Relaxed surfaces of CdSiGa2P4 (I-42m)

Miller indices refer to the conventional cell with roughly a = 5.6 Å, c = 10.8 Å. A slab's termination, or an adsorbate's site, needn't be the most stable one. Unless it was free, the lattice is the bulk crystal's, which may come from another functional.

A (110) slab (3 Cd, 6 Ga, 12 P and 3 Si atoms), relaxed in r2SCAN with the first 8 atoms held:
24
Lattice="6.6553 0 0 -2.01 6.3446 0 0 0 24.3785" pbc="T T F"
P 3.42 2.369 11.122
Ga 3.328 0 11.291
Ga -1.005 3.172 11.291
P -0.913 5.541 11.46
Si 0 0 13.257
P -0.036 2.253 13.257
Cd 2.323 3.172 13.257
P 2.487 5.699 13.257
P -0.949 5.568 6.847
P 3.295 2.46 7.381
Ga 2.959 0.11 7.772
Ga 5.434 3.49 7.772
Cd -1.921 6.279 9.172
Si 2.328 3.168 9.287
P 0.175 2.477 9.35
P 2.337 5.43 9.35
P -0.897 5.53 15.033
Ga -0.984 3.174 15.256
Ga 1.323 6.324 15.256
P 3.435 2.358 15.457
Si 1.98 3.423 16.717
Cd 6.393 0.192 16.878
P 0.047 2.653 17.331
P 2.131 5.499 17.331

A (102) slab (6 Cd, 12 Ga, 24 P and 6 Si atoms), relaxed in r2SCAN:
48
Lattice="5.5603 0 0 0 15.4599 0 0 0 24.2283" pbc="T T F"
P 1.648 7.633 6.889
P 1.13 3.849 6.973
P 1.21 15.058 7.228
P 1.405 11.242 7.256
Cd 2.474 1.793 7.538
Ga 2.449 5.568 7.69
Si 2.496 9.405 7.791
Ga 2.495 13.248 7.844
Cd 0.113 7.458 9.012
Ga 0.15 3.567 9.09
Si 0.097 15.196 9.146
P 4.368 1.59 9.231
P 4.138 9.464 9.249
Ga 0.036 11.323 9.222
P 4.37 13.319 9.179
P 4.173 5.422 9.291
P 1.602 3.595 11.018
Ga 2.887 1.58 11.121
Si 2.877 5.455 11.148
P 1.319 15.239 11.071
P 1.575 7.308 11.151
P 1.345 11.146 11.209
Cd 2.837 13.212 11.23
Ga 2.843 9.306 11.263
Cd 0.057 3.44 12.999
P 4.126 5.506 13.019
Ga 0.063 7.346 12.966
P 4.355 9.344 13.077
Si 0.097 11.196 13.081
Ga 0.107 15.072 13.107
P 4.099 1.413 13.158
P 4.382 13.057 13.21
P 1.393 11.23 14.937
P 1.59 3.332 15.05
Ga 2.816 5.329 15.006
P 1.358 7.188 14.979
P 1.588 15.062 14.997
Si 2.877 1.456 15.082
Ga 2.93 13.085 15.139
Cd 2.893 9.194 15.216
Ga 5.275 3.404 16.385
Si 5.276 7.247 16.437
Ga 5.229 11.084 16.538
Cd 5.254 14.859 16.69
P 3.99 1.594 17.001
P 4.185 5.41 16.972
P 4.428 9.019 17.34
P 3.91 12.803 17.255

A (103) slab (8 Cd, 16 Ga, 32 P and 8 Si atoms), relaxed in r2SCAN with the first 22 atoms held:
64
Lattice="10.3018 0 0 3.0011 10.7079 0 0 0 26.42" pbc="T T F"
P 4.074 0.426 11.379
P 5.575 5.78 11.379
Cd 7.099 3.785 11.705
Cd 8.599 9.139 11.705
P 9.437 4.697 12.031
P 10.938 10.051 12.031
Ga 10.749 2.762 12.457
Ga 12.25 8.116 12.457
P 2.703 3.449 12.754
P 4.203 8.803 12.754
Si 4.098 1.739 13.21
Si 5.598 7.093 13.21
P 6.178 2.475 13.666
P 7.678 7.829 13.666
Ga 7.748 0.716 13.962
Ga 9.248 6.07 13.962
P 9.874 1.688 14.389
P 11.375 7.042 14.389
Cd 2.597 5.047 14.715
Cd 4.098 10.401 14.715
P 3.435 0.605 15.041
P 4.936 5.959 15.041
P 4.884 0.166 7.564
P 5.765 4.927 7.891
Si 2.752 0.028 7.997
P 10.031 4.53 8.201
P 11.482 10.059 8.2
Cd 1.39 2.496 8.517
Ga 7.795 3.877 8.501
Ga 9.317 9.263 8.471
P 4.053 3.746 8.87
Cd 2.651 8.218 8.95
P 5.117 8.828 8.969
Ga 6.328 6.761 9.376
Ga 4.948 1.645 9.475
P 8.614 7.433 9.699
P 7.212 2.103 9.837
Si 10.098 5.724 10.107
Si 8.632 0.418 10.165
P 0.397 1.244 10.616
P 1.872 6.519 10.612
Ga 3.496 4.78 10.929
Ga 4.924 10.181 10.988
Ga 7.811 9.38 15.436
Ga 6.179 4.026 15.477
P 8.44 4.709 15.806
P 10.051 10.08 15.827
Si 9.736 2.919 16.287
Si 11.448 8.317 16.279
P 1.544 3.657 16.6
P 3.282 8.979 16.698
Ga 3.264 2.107 16.929
Ga 4.856 7.181 17.046
P 5.152 3.403 17.513
Cd 8.799 6.535 17.504
P 6.952 8.317 17.462
Cd 6.677 1.011 17.878
Ga 2.136 5.459 17.901
Ga 0.422 0.206 17.963
P 9.128 1.891 18.184
P 11.044 7.296 18.246
Si 7.273 10.314 18.405
P 4.384 5.297 18.525
P 2.518 0.828 18.841

A (001) slab (3 Cd, 6 Ga, 12 P and 3 Si atoms), relaxed in r2SCAN:
24
Lattice="5.5603 0 0 0 5.5603 0 0 0 30.4896" pbc="T T F"
Ga 0 2.78 8.32
P 3.847 1.421 8.398
P 1.713 4.139 8.398
Cd 0 0 9.808
Si 2.78 2.78 9.881
P 1.503 1.501 11.235
P 4.057 4.059 11.235
Ga 2.78 0 12.562
Ga 0 2.78 12.561
P 4.288 1.272 13.887
P 1.272 4.288 13.887
Si 0 0 15.245
Cd 2.78 2.78 15.245
P 1.272 1.272 16.603
P 4.288 4.288 16.603
Ga 2.78 0 17.928
Ga 0 2.78 17.928
P 4.057 1.501 19.255
P 1.503 4.059 19.255
Si 2.78 2.78 20.609
Cd 0 0 20.682
P 1.713 1.421 22.092
P 3.847 4.139 22.092
Ga 0 2.78 22.17
